Relaxed structures: GaAs0.5Sb0.5/In0.0625Al0.9375As on InP(001)

Each layer is strained to the substrate's lattice, and an alloy is one quasirandom cell.

A superlattice of the two layers (Al22As38Ga24In2Sb10), relaxed in r2SCAN:
96
Lattice="8.3226 0 0 0 8.3226 0 0 0 34.1008" pbc="T T T"
Ga 8.25 4.136 0.738
Ga 4.168 0 0.833
Ga 8.315 0.024 0.79
Ga 4.247 4.165 0.817
As 2.061 0.018 2.199
As 6.26 0.011 2.195
As 6.274 4.147 2.212
Sb 2.06 4.155 2.263
Ga 6.255 2.069 3.611
Ga 6.316 6.248 3.554
Ga 2.074 1.967 3.718
Ga 1.985 6.369 3.664
As 4.197 2.033 5.046
As 8.292 2.045 5.049
Sb 4.185 6.271 5.099
As 8.279 6.283 5.051
Ga 8.316 4.16 6.376
Ga 8.228 0.008 6.481
Ga 4.163 4.029 6.485
Ga 4.273 0.114 6.594
Sb 2.053 0.037 8.02
As 6.288 0.046 8.002
Sb 2.044 4.119 8.015
Sb 6.275 4.13 8.014
Ga 6.249 6.365 9.423
Ga 6.35 1.97 9.539
Ga 2.082 6.242 9.541
Ga 1.959 2.074 9.657
Sb 4.193 2.034 11.061
As 8.276 2.033 11.079
Sb 4.205 6.291 11.06
Sb 8.285 6.271 11.064
Ga 8.207 4.048 12.488
Ga 8.316 0.095 12.616
Ga 4.298 4.159 12.557
Ga 4.161 0.007 12.719
Sb 2.075 4.134 13.949
As 6.268 4.125 14.011
As 2.043 0.04 14.056
As 6.275 0.029 14.053
Ga 6.332 6.227 15.362
Ga 1.979 6.306 15.415
Ga 2.097 2.031 15.525
Ga 6.236 2.088 15.469
As 8.314 2.164 16.838
As 8.305 6.156 16.832
As 4.178 2.066 16.92
Sb 4.17 6.253 16.872
In 8.301 0.003 18.317
Al 8.322 4.153 18.29
Al 4.179 0.09 18.396
Al 4.16 4.068 18.364
As 2.062 4.145 19.713
As 6.258 4.146 19.716
As 2.156 0.014 19.802
As 6.163 0.016 19.838
Al 2.074 2.096 21.137
Al 6.247 2.104 21.149
Al 2.094 6.226 21.107
Al 6.227 6.22 21.119
As 0.002 2.084 22.511
As 4.157 2.095 22.498
As 0.002 6.24 22.473
As 4.158 6.229 22.493
Al 4.16 0 23.857
Al 0.001 4.169 23.865
Al 4.158 4.163 23.857
Al -0.001 8.316 23.864
As 2.092 4.165 25.216
As 6.228 4.165 25.217
As 2.081 8.321 25.238
As 6.239 8.321 25.238
Al 2.095 2.097 26.591
Al 6.226 2.095 26.594
Al 2.095 6.227 26.594
Al 6.225 6.229 26.598
As 0.002 2.179 27.913
As 0.001 6.146 27.914
As 4.157 2.083 27.993
As 4.157 6.241 27.992
In 0.011 0.002 29.381
Al 0 4.162 29.379
Al 4.16 4.165 29.376
Al 4.154 8.321 29.37
As 2.084 4.165 30.764
As 6.237 4.165 30.759
As 6.138 8.32 30.817
As 2.187 8.32 30.856
Al 6.212 2.082 32.135
Al 6.225 6.242 32.15
Al 2.109 2.101 32.164
Al 2.099 6.222 32.179
As 4.176 2.092 33.549
As 8.307 2.068 33.462
As 4.177 6.234 33.549
As 8.309 6.253 33.504
